Relaxed structures from a DFT study of Si substituting for W at the (114)[1-10] symmetric tilt grain boundary in C11b WSi2

They can include metastable forms and reference structures, such as a clean host or a free molecule. Learned potentials proposed many of the starting structures, and made any amorphous part.

A slab (97 Si and 47 W atoms), relaxed in r2SCAN with the first 24 atoms held:
144
Lattice="6.8128 -5.9878 0 6.8128 5.9878 0 0 0 37.21" pbc="T T F"
Si 1.984 0.124 16.901
Si 6.526 0.124 16.901
Si 11.068 0.124 16.901
Si 6.538 -2.527 17.208
Si 4.267 3.461 17.208
Si 8.809 3.461 17.208
W 6.48 -5.102 17.763
W 4.209 0.886 17.763
W 8.751 0.886 17.763
Si 4.564 -1.54 18.155
Si 9.106 -1.54 18.155
Si 6.835 4.448 18.155
Si 7.688 -3.392 19.041
Si 5.416 2.596 19.041
Si 9.958 2.596 19.041
W 2.389 -0.975 19.374
W 6.931 -0.975 19.374
W 11.473 -0.975 19.374
Si 2.749 1.519 19.88
Si 7.291 1.519 19.88
Si 11.833 1.519 19.88
Si 4.812 -1.76 20.519
Si 9.355 -1.76 20.519
Si 7.083 4.228 20.519
Si 8.819 0.547 6.475
Si 6.517 -5.626 6.572
Si 4.313 0.354 6.57
W 6.58 0.768 7.547
W 11.059 0.766 7.545
Si 1.998 -1.503 7.936
Si 6.636 -1.698 7.957
Si 10.984 -1.701 7.955
Si 6.493 -4.077 8.325
Si 4.33 1.909 8.323
Si 8.816 2.034 8.255
W 4.268 -0.764 8.913
W 8.812 -0.742 8.934
W 6.543 5.222 8.916
Si 4.256 -3.326 9.29
Si 8.812 -3.267 9.289
Si 6.559 2.664 9.288
Si 1.999 0.072 9.815
Si 6.542 0.071 9.91
Si 11.083 0.07 9.909
W 6.532 -2.479 10.416
W 4.277 3.508 10.415
W 8.812 3.487 10.425
Si 6.546 -5.042 10.828
Si 4.264 0.947 10.827
Si 8.812 0.956 10.848
Si 8.812 -1.637 11.348
Si 4.259 -1.638 11.352
Si 6.551 4.35 11.352
W 8.812 -4.189 11.841
W 6.536 1.792 11.875
W 11.089 1.793 11.875
Si 1.999 -0.757 12.328
Si 6.537 -0.768 12.365
Si 11.085 -0.768 12.365
Si 6.533 -3.348 12.85
Si 4.279 2.639 12.85
Si 8.812 2.646 12.841
W 4.267 0.079 13.334
W 8.811 0.077 13.337
W 13.356 0.078 13.335
Si 4.265 -2.495 13.858
Si 8.811 -2.498 13.855
Si 6.543 3.493 13.858
Si 2 0.921 14.32
Si 6.542 0.924 14.332
Si 11.085 0.924 14.332
W 1.998 -1.63 14.841
W 6.541 -1.629 14.84
W 11.08 -1.629 14.839
Si 6.551 -4.226 15.323
Si 4.275 1.762 15.323
Si 8.819 1.765 15.322
Si 4.255 -0.765 15.772
Si 8.8 -0.766 15.774
Si 6.531 5.222 15.772
W 4.297 -3.345 16.3
W 8.837 -3.345 16.298
W 6.565 2.643 16.3
W 7.211 -5.218 20.924
W 4.939 0.768 20.92
W 9.48 0.769 20.924
Si 7.104 -2.661 21.407
Si 4.833 3.33 21.406
Si 9.375 3.327 21.407
Si 2.624 -0.077 21.88
Si 7.165 -0.077 21.881
Si 11.708 -0.076 21.88
W 4.871 -3.502 22.37
W 9.412 -3.502 22.37
W 7.142 2.484 22.369
Si 4.888 -0.917 22.918
Si 9.428 -0.911 22.922
Si 7.16 5.077 22.922
Si 7.146 -4.351 23.369
Si 4.876 1.632 23.356
Si 9.419 1.636 23.368
W 2.621 -1.787 23.86
W 7.159 -1.787 23.862
W 4.89 4.202 23.855
Si 2.612 0.772 24.374
Si 7.153 0.774 24.375
Si 11.695 0.774 24.381
Si 9.423 -2.635 24.848
Si 7.161 3.351 24.846
Si 4.887 -2.64 24.859
W 4.885 -0.066 25.345
W 0.346 -0.066 25.35
W 9.424 -0.066 25.351
Si 4.885 2.487 25.826
Si 7.154 -3.498 25.878
Si 9.431 2.491 25.875
Si 2.612 -0.925 26.369
Si 7.159 -0.922 26.376
Si 11.698 -0.888 26.383
W 2.612 1.638 26.81
W 7.161 1.639 26.805
W 11.699 1.658 26.806
Si 9.426 -1.781 27.33
Si 7.158 4.204 27.328
Si 4.888 -1.784 27.354
Si 4.892 0.786 27.844
Si 7.108 -5.164 27.94
Si 9.468 0.818 27.932
W 4.885 3.321 28.222
W 7.149 -2.615 28.316
W 9.438 3.376 28.307
Si 2.606 0.052 28.863
Si 7.165 0.097 28.909
Si 11.698 -0.018 29.046
Si 4.886 -3.569 29.286
Si 9.48 -3.497 29.302
Si 7.097 2.492 29.313
W 4.885 -0.956 29.726
W 9.401 -1.047 29.699
W 7.184 4.936 29.7
Si 4.803 1.623 30.294
Si 2.619 -1.329 30.738
Si 7.149 -1.337 30.739
Si 4.888 4.129 30.735

A slab (96 Si and 48 W atoms), relaxed in r2SCAN with the first 24 atoms held:
144
Lattice="6.8128 -5.9878 0 6.8128 5.9878 0 0 0 37.21" pbc="T T F"
Si 1.984 0.124 16.901
Si 6.526 0.124 16.901
Si 11.068 0.124 16.901
Si 6.538 -2.527 17.208
Si 4.267 3.461 17.208
Si 8.809 3.461 17.208
W 6.48 -5.102 17.763
W 4.209 0.886 17.763
W 8.751 0.886 17.763
Si 4.564 -1.54 18.155
Si 9.106 -1.54 18.155
Si 6.835 4.448 18.155
Si 7.688 -3.392 19.041
Si 5.416 2.596 19.041
Si 9.958 2.596 19.041
W 2.389 -0.975 19.374
W 6.931 -0.975 19.374
W 11.473 -0.975 19.374
Si 2.749 1.519 19.88
Si 7.291 1.519 19.88
Si 11.833 1.519 19.88
Si 4.812 -1.76 20.519
Si 9.355 -1.76 20.519
Si 7.083 4.228 20.519
Si 8.819 0.546 6.475
Si 6.516 -5.627 6.572
Si 4.313 0.354 6.571
W 6.579 0.768 7.547
W 11.058 0.766 7.546
Si 1.999 -1.503 7.936
Si 6.636 -1.698 7.958
Si 10.986 -1.701 7.956
Si 6.492 -4.077 8.325
Si 4.33 1.909 8.323
Si 8.816 2.035 8.254
W 4.268 -0.764 8.914
W 8.813 -0.742 8.935
W 6.544 5.223 8.916
Si 4.255 -3.326 9.29
Si 8.812 -3.268 9.289
Si 6.559 2.664 9.288
Si 2 0.072 9.816
Si 6.542 0.071 9.91
Si 11.084 0.071 9.91
W 6.532 -2.479 10.417
W 4.278 3.509 10.416
W 8.812 3.487 10.425
Si 6.546 -5.042 10.828
Si 4.265 0.947 10.827
Si 8.812 0.957 10.848
Si 8.812 -1.637 11.349
Si 4.259 -1.638 11.352
Si 6.551 4.35 11.352
W 8.812 -4.189 11.842
W 6.537 1.792 11.875
W 11.089 1.793 11.875
Si 1.999 -0.757 12.329
Si 6.538 -0.768 12.365
Si 11.085 -0.768 12.366
Si 8.812 2.646 12.841
Si 6.533 -3.348 12.85
Si 4.279 2.639 12.85
W 4.267 0.079 13.334
W 8.812 0.077 13.338
W 13.356 0.079 13.335
Si 4.265 -2.495 13.858
Si 8.811 -2.498 13.855
Si 6.543 3.493 13.858
Si 2 0.921 14.32
Si 6.542 0.924 14.332
Si 11.085 0.924 14.332
W 1.998 -1.63 14.841
W 6.542 -1.629 14.84
W 11.08 -1.629 14.84
Si 6.551 -4.226 15.323
Si 4.275 1.762 15.323
Si 8.819 1.765 15.322
Si 4.255 -0.765 15.772
Si 8.8 -0.766 15.774
Si 6.532 5.222 15.772
W 4.297 -3.345 16.301
W 8.837 -3.345 16.299
W 6.565 2.643 16.301
W 7.21 -5.219 20.926
W 4.939 0.768 20.922
W 9.48 0.769 20.927
Si 7.104 -2.66 21.406
Si 4.832 3.329 21.403
Si 9.375 3.327 21.407
Si 2.624 -0.077 21.879
Si 7.166 -0.076 21.879
Si 11.708 -0.076 21.881
W 4.871 -3.503 22.372
W 9.414 -3.5 22.371
W 7.141 2.487 22.372
Si 4.887 -0.919 22.914
Si 9.426 -0.909 22.921
Si 7.162 5.078 22.921
Si 7.146 -4.352 23.368
Si 4.875 1.633 23.354
Si 9.419 1.636 23.369
W 2.621 -1.786 23.862
W 7.158 -1.785 23.861
W 4.89 4.204 23.862
Si 2.608 0.772 24.37
Si 7.155 0.772 24.373
Si 11.695 0.777 24.382
Si 9.423 -2.631 24.846
Si 7.162 3.356 24.848
Si 4.886 -2.646 24.852
W 4.885 -0.07 25.343
W 0.348 -0.064 25.356
W 9.421 -0.062 25.356
Si 4.884 2.476 25.81
Si 7.15 -3.496 25.876
Si 9.433 2.494 25.882
Si 2.61 -0.923 26.364
Si 7.161 -0.923 26.364
Si 11.697 -0.88 26.369
W 11.698 1.649 26.804
W 2.623 1.651 26.801
W 7.149 1.655 26.813
Si 9.414 -1.772 27.335
Si 7.172 4.211 27.34
Si 4.883 -1.792 27.352
Si 4.896 0.761 27.813
Si 7.097 -5.161 27.951
Si 9.487 0.824 27.955
W 7.134 -2.615 28.307
W 4.878 3.261 28.262
W 9.45 3.377 28.318
Si 2.582 0.052 28.843
Si 7.209 0.055 28.86
Si 11.702 0.087 29.069
Si 4.89 -3.524 29.326
Si 9.364 -3.51 29.29
Si 7.154 2.471 29.317
W 9.439 -1.057 29.711
W 4.893 -0.889 29.724
W 7.164 4.942 29.709
W 4.798 1.765 30.297
Si 7.151 -1.307 30.747
Si 11.721 -1.64 30.767
Si 2.633 -1.287 30.756

A slab (97 Si and 47 W atoms), relaxed in r2SCAN with the first 24 atoms held:
144
Lattice="6.8128 -5.9878 0 6.8128 5.9878 0 0 0 37.21" pbc="T T F"
Si 1.984 0.124 16.901
Si 6.526 0.124 16.901
Si 11.068 0.124 16.901
Si 6.538 -2.527 17.208
Si 4.267 3.461 17.208
Si 8.809 3.461 17.208
W 6.48 -5.102 17.763
W 4.209 0.886 17.763
W 8.751 0.886 17.763
Si 4.564 -1.54 18.155
Si 9.106 -1.54 18.155
Si 6.835 4.448 18.155
Si 7.688 -3.392 19.041
Si 5.416 2.596 19.041
Si 9.958 2.596 19.041
W 2.389 -0.975 19.374
W 6.931 -0.975 19.374
W 11.473 -0.975 19.374
Si 2.749 1.519 19.88
Si 7.291 1.519 19.88
Si 11.833 1.519 19.88
Si 4.812 -1.76 20.519
Si 9.355 -1.76 20.519
Si 7.083 4.228 20.519
Si 4.41 0.408 6.465
Si 8.922 0.487 6.461
Si 7.028 -5.721 6.692
W 6.653 0.824 7.545
W 11.191 0.792 7.529
Si 2.361 0.983 7.604
Si 1.885 -1.657 7.891
Si 6.578 -1.652 7.908
Si 10.882 -1.635 7.879
Si 4.555 2.089 8.188
Si 6.413 -4.018 8.304
Si 8.877 1.9 8.312
W 4.228 -0.751 8.876
W 8.799 -0.733 8.945
W 6.474 5.2 8.999
Si 4.257 -3.288 9.283
Si 8.842 -3.24 9.346
Si 6.61 2.661 9.353
Si 1.959 0.046 9.909
Si 6.514 0.067 9.897
Si 11.068 0.09 9.903
W 6.563 -2.489 10.388
W 4.269 3.504 10.395
W 8.825 3.518 10.399
Si 4.266 0.951 10.808
Si 6.53 -5.044 10.854
Si 8.812 0.954 10.858
Si 4.274 -1.634 11.342
Si 8.818 -1.624 11.365
Si 6.543 4.347 11.383
W 8.812 -4.189 11.849
W 6.539 1.792 11.868
W 11.081 1.805 11.869
Si 2.003 -0.762 12.363
Si 6.541 -0.769 12.363
Si 11.085 -0.763 12.369
Si 6.537 -3.346 12.845
Si 4.276 2.642 12.843
Si 8.811 2.645 12.843
W 4.271 0.083 13.319
W 8.811 0.08 13.337
W 13.355 0.08 13.343
Si 4.269 -2.493 13.858
Si 8.81 -2.495 13.859
Si 6.539 3.491 13.866
Si 2.002 0.924 14.329
Si 6.542 0.922 14.335
Si 11.082 0.926 14.334
W 1.998 -1.627 14.838
W 6.539 -1.627 14.836
W 11.081 -1.629 14.836
Si 6.55 -4.223 15.325
Si 4.277 1.764 15.322
Si 8.82 1.765 15.325
Si 4.256 -0.765 15.771
Si 8.8 -0.765 15.775
Si 6.528 5.223 15.777
W 4.296 -3.343 16.296
W 8.838 -3.344 16.296
W 6.565 2.642 16.298
W 7.211 -5.22 20.922
W 4.939 0.768 20.923
W 9.482 0.768 20.922
Si 7.104 -2.66 21.407
Si 4.833 3.327 21.407
Si 9.375 3.327 21.407
Si 2.624 -0.077 21.88
Si 7.166 -0.077 21.88
Si 11.708 -0.077 21.88
W 4.871 -3.505 22.366
W 9.413 -3.505 22.366
W 7.142 2.483 22.366
Si 4.888 -0.915 22.922
Si 9.43 -0.915 22.922
Si 7.159 5.073 22.922
Si 7.147 -4.355 23.365
Si 4.876 1.633 23.365
Si 9.418 1.633 23.365
W 2.62 -1.788 23.859
W 7.162 -1.788 23.858
W 4.891 4.2 23.859
Si 2.612 0.771 24.374
Si 7.154 0.771 24.374
Si 11.696 0.771 24.374
Si 4.887 -2.641 24.848
Si 9.429 -2.641 24.848
Si 7.158 3.347 24.848
W 0.344 -0.067 25.352
W 4.886 -0.067 25.352
W 9.428 -0.067 25.352
Si 7.157 -3.502 25.862
Si 4.886 2.486 25.863
Si 9.428 2.486 25.863
Si 2.615 -0.918 26.382
Si 7.157 -0.918 26.382
Si 11.699 -0.918 26.382
W 2.617 1.642 26.795
W 7.159 1.642 26.795
W 11.7 1.642 26.795
Si 4.888 -1.793 27.327
Si 9.43 -1.793 27.327
Si 7.159 4.194 27.327
Si 7.157 -5.173 27.925
Si 4.886 0.815 27.925
Si 9.428 0.815 27.925
W 7.159 -2.631 28.287
W 4.888 3.357 28.287
W 9.43 3.357 28.287
Si 2.615 0.111 28.946
Si 7.157 0.11 28.946
Si 11.699 0.111 28.946
Si 4.89 -3.529 29.288
Si 9.432 -3.529 29.288
Si 7.161 2.459 29.288
W 4.887 -1.058 29.691
W 9.429 -1.058 29.691
W 7.158 4.93 29.691
Si 2.616 -1.387 30.715
Si 7.158 -1.387 30.715
Si 11.7 -1.387 30.715
